Relaxed structures: CaMg2Al2N4

In CaMg2Al2N4, a fraction x of the Ca atoms was replaced by Sr. Every composition used one cell of 18 atoms with 2 of these sites, and the atoms and the lattice relaxed.

CaMg2Al2N4 (Cm), relaxed in HSE06 (VASP):
{"group": "Cm", "cell": {"a": 11.275, "b": 3.261, "c": 8.019, "beta": 133.31}, "sites": [["Al", "2a", 0.3471, 0.5, 0.2098], ["Al", "2a", 0.4133, 0, 0.6155], ["Ca", "2a", 0.0012, 0, 0.0018], ["Mg", "2a", 0.1696, 0.5, 0.4839], ["Mg", "2a", 0.1991, 0, 0.8395], ["N", "2a", 0.1272, 0.5, 0.9098], ["N", "2a", 0.2863, 0, 0.6881], ["N", "2a", 0.3594, 0.5, 0.4546], ["N", "2a", 0.4318, 0, 0.1906]]}

CaMg2Al2N4 (Cm), relaxed in PBEsol (VASP):
{"group": "Cm", "cell": {"a": 11.262, "b": 3.264, "c": 8.02, "beta": 133.08}, "sites": [["Al", "2a", 0.3477, 0.5, 0.2101], ["Al", "2a", 0.4147, 0, 0.6173], ["Ca", "2a", 0.4981, 0.5, 0.9988], ["Mg", "2a", 0.1685, 0.5, 0.4821], ["Mg", "2a", 0.1968, 0, 0.8378], ["N", "2a", 0.1271, 0.5, 0.9135], ["N", "2a", 0.2857, 0, 0.6878], ["N", "2a", 0.3643, 0.5, 0.4593], ["N", "2a", 0.4315, 0, 0.187]]}

SrCaMg4Al4N8 (P1), relaxed in r2SCAN (VASP):
18
Lattice="5.7702 -1.6424 -0.0597 0.0915 1.6426 5.7477 -0.0019 -6.5763 0.0017" pbc="T T T"
N 3.676 -6.562 0.595
N 3.69 -3.302 0.589
Mg 2.481 -4.924 0.887
Mg 2.494 -1.651 0.872
N 0.652 -1.662 1.724
N 0.648 -4.917 1.752
Al 4.601 -6.575 2.227
Al 4.606 -3.288 2.228
Mg 0.906 -3.274 2.909
Mg 0.915 -0.015 2.885
N 4.454 -4.928 3.247
N 4.459 -1.646 3.238
Al 3.071 -4.92 4.524
Al 3.069 -1.655 4.52
N 2.072 -0.006 4.541
N 2.05 -3.281 4.558
Sr 5.742 -6.58 5.468
Ca 5.752 -3.288 5.638

SrMg2Al2N4 (Cm), relaxed in HSE06 (VASP):
{"group": "Cm", "cell": {"a": 11.477, "b": 3.311, "c": 8.157, "beta": 134.58}, "sites": [["Al", "2a", 0.3435, 0.5, 0.4796], ["Al", "2a", 0.405, 0, 0.2078], ["Mg", "2a", 0.1722, 0.5, 0.8472], ["Mg", "2a", 0.2074, 0, 0.5735], ["N", "2a", 0.1273, 0.5, 0.3694], ["N", "2a", 0.2938, 0, 0.8932], ["N", "2a", 0.3283, 0.5, 0.2331], ["N", "2a", 0.4291, 0, 0.6503], ["Sr", "2a", 0.0282, 0, 0.0223]]}

SrMg2Al2N4 (Cm), relaxed in PBEsol (VASP):
{"group": "Cm", "cell": {"a": 11.499, "b": 3.314, "c": 8.166, "beta": 134.62}, "sites": [["Al", "2a", 0.3441, 0.5, 0.4804], ["Al", "2a", 0.4053, 0, 0.2084], ["Mg", "2a", 0.172, 0.5, 0.847], ["Mg", "2a", 0.2063, 0, 0.5725], ["N", "2a", 0.1273, 0.5, 0.3675], ["N", "2a", 0.2947, 0, 0.8934], ["N", "2a", 0.3285, 0.5, 0.2331], ["N", "2a", 0.4292, 0, 0.6523], ["Sr", "2a", 0.0275, 0, 0.0216]]}

SrMg2Al2N4 (Cm), relaxed in r2SCAN (VASP):
{"group": "Cm", "cell": {"a": 11.481, "b": 3.316, "c": 8.163, "beta": 134.59}, "sites": [["Al", "2a", 0.3436, 0.5, 0.4798], ["Al", "2a", 0.405, 0, 0.2077], ["Mg", "2a", 0.1724, 0.5, 0.8473], ["Mg", "2a", 0.2074, 0, 0.5734], ["N", "2a", 0.1274, 0.5, 0.3698], ["N", "2a", 0.2935, 0, 0.893], ["N", "2a", 0.328, 0.5, 0.2328], ["N", "2a", 0.429, 0, 0.6503], ["Sr", "2a", 0.0288, 0, 0.0221]]}
